Relaxed structures from a DFT study of the aqueous equilibrium [Cu(H2O)6]²⁺ + CO3²⁻ ⇌ [Cu(CO3)(H2O)4] + 2 H2O; ligand, in any protonation state: carbonate

They can include metastable forms and fragments. Learned potentials proposed many of the starting structures.

A dissolved species (1 C, 1 Cu, 6 H and 6 O atoms, doublet), relaxed in B3LYP-D4 in a continuum of water:
14
pbc="F F F"
Cu -0.118 -0.031 0.234
O -2.061 0.071 -0.164
C -2.11 -1.23 -0.343
O -0.939 -1.797 -0.155
O -3.139 -1.851 -0.655
O 0.673 0.512 -1.845
O 1.694 -0.658 0.918
O 0.237 1.866 0.895
H 1.643 0.507 -1.884
H 0.4 -0.151 -2.499
H 1.68 -1.546 1.312
H 2.108 -0.083 1.584
H -0.514 2.468 0.759
H 0.445 1.923 1.844

A dissolved species (1 C, 1 Cu, 8 H and 7 O atoms, doublet), relaxed in B3LYP-D4 in a continuum of water:
17
pbc="F F F"
Cu 0.004 -0.001 -0.033
O -0.995 1.557 -0.799
C -2.103 0.854 -0.816
O -1.93 -0.365 -0.356
O -3.196 1.29 -1.222
O 0.796 -0.746 -2.193
O -0.265 0.779 2.233
O 1.911 0.74 0.164
O 0.56 -1.856 0.661
H 0.404 -0.169 -2.867
H 0.427 -1.623 -2.385
H -1.191 1.032 2.37
H -0.113 0.066 2.873
H 2.327 0.928 -0.694
H 1.942 1.577 0.656
H 1.449 -1.865 1.053
H -0.029 -2.198 1.355

A dissolved species (1 C, 1 Cu, 4 H and 5 O atoms, doublet), relaxed in B3LYP-D4 in a continuum of water:
11
pbc="F F F"
Cu 0.032 0.045 0.084
O 1.846 -0.703 0.151
C 2.323 0.361 -0.463
O 1.368 1.227 -0.734
O 3.516 0.526 -0.747
O -0.972 -1.376 1.068
O -1.612 1.163 -0.129
H -1.91 -1.489 0.836
H -0.576 -2.263 1.035
H -1.568 1.825 -0.84
H -2.447 0.682 -0.261

A dissolved species (1 C, 1 Cu, 8 H and 7 O atoms, doublet), relaxed in B3LYP-D4 in a continuum of water:
17
pbc="F F F"
Cu -0.017 0.688 -0.596
O -1.285 -0.482 0.395
C -1.259 -0.786 1.63
O -2.144 -1.723 2.036
O -0.509 -0.312 2.507
O 0.919 1.88 -1.721
O 0.567 1.618 1.134
O -0.984 -0.022 -2.295
O 1.568 -1.045 -0.487
H -2.671 -2.024 1.275
H 1.46 2.478 -1.184
H 1.532 1.707 1.192
H 0.293 0.945 1.826
H -1.187 -0.971 -2.254
H -0.438 0.097 -3.09
H 2.434 -0.74 -0.802
H 1.722 -1.309 0.434

A dissolved species with 12 outer waters (1 C, 1 Cu, 32 H and 19 O atoms, doublet), relaxed in B3LYP-D4 in a continuum of water:
53
pbc="F F F"
Cu 0.818 0.102 0.642
O 0.013 1.895 0.087
C -1.129 1.307 -0.147
O -1.084 0.017 0.04
O -2.162 1.915 -0.513
O 1.545 -0.354 -1.626
O -0.07 0.39 2.946
O 2.66 0.64 1.236
O 1.046 -1.872 1.13
H 0.891 0.067 -2.239
H 1.373 -1.323 -1.691
H -0.498 -0.484 3.045
H 0.646 0.393 3.6
H 3.227 0.819 0.436
H 2.663 1.466 1.806
H 1.881 -1.992 1.653
H 0.293 -2.133 1.725
O 3.876 0.9 -1.134
H 3.108 0.377 -1.481
H 4.656 0.341 -1.271
O 0.219 3.822 1.979
H 0.077 3.18 1.24
H 0.244 4.694 1.558
O -2.849 -1.932 0.536
H -2.281 -1.141 0.359
H -2.602 -2.534 -0.198
O 3.366 -1.716 2.499
H 3.352 -0.807 2.121
H 4.14 -2.146 2.105
O -1.844 -3.174 -1.797
H -2.1 -2.419 -2.385
H -2.21 -3.968 -2.216
O 2.571 2.758 2.818
H 3.299 3.383 2.68
H 1.751 3.244 2.543
O -0.318 0.778 -3.272
H -0.032 0.844 -4.195
H -1.107 0.184 -3.29
O 0.915 -3.048 -1.393
H 0.962 -2.809 -0.443
H -0.049 -3.131 -1.575
O -1.143 -2.241 2.645
H -1.295 -3.003 3.223
H -1.853 -2.263 1.952
O -2.505 -0.911 -3.191
H -2.97 -1.018 -4.034
H -3.165 -0.502 -2.566
O -4.112 0.164 -1.298
H -3.454 0.83 -0.972
H -4.054 -0.56 -0.649
O -1.854 4.606 -1.001
H -1.937 3.639 -0.817
H -0.917 4.73 -1.212

A dissolved species with 12 outer waters (1 C, 1 Cu, 30 H and 18 O atoms, doublet), relaxed in B3LYP-D4 in a continuum of water:
50
pbc="F F F"
Cu 0.905 -0.437 0.595
O -0.823 -0.797 -0.356
C -0.722 -2.083 -0.091
O 0.344 -2.374 0.585
O -1.575 -2.918 -0.464
O 2.502 -0.58 -1.072
O 2.302 -0.628 2.028
O 0.895 1.565 0.603
H 2.972 0.278 -1.009
H 2.114 -0.604 -1.985
H 2.937 -1.308 1.685
H 2.858 0.185 2.18
H 0.192 1.968 0.02
H 0.721 1.915 1.53
O -3.731 -2.063 -1.892
H -4.297 -2.846 -1.973
H -2.947 -2.365 -1.366
O 0.341 2.338 3.054
H 0.416 3.292 3.208
H -0.629 2.135 3.116
O -2.721 0.985 0.478
H -3.587 0.724 0.074
H -2.105 0.253 0.242
O -1.069 0.443 -2.787
H -1.082 -0.113 -1.975
H -1.029 1.346 -2.416
O -4.989 0.068 -0.741
H -4.572 -0.716 -1.183
H -5.276 0.643 -1.467
O 3.87 1.542 2.34
H 3.918 1.804 1.391
H 4.773 1.283 2.58
O -2.274 1.607 3.091
H -2.512 1.39 2.153
H -2.894 2.303 3.356
O 3.823 -2.36 0.567
H 3.484 -1.829 -0.191
H 4.782 -2.221 0.568
O 3.422 1.986 -0.34
H 3.605 2.776 -0.871
H 2.475 2.046 -0.071
O 1.343 -0.594 -3.525
H 0.479 -0.141 -3.344
H 1.801 -0.029 -4.165
O -1.062 2.601 -0.911
H -1.809 2.167 -0.423
H -1.205 3.557 -0.838
O -1.153 -5.554 0.21
H -1.307 -4.61 -0.035
H -1.905 -6.032 -0.17
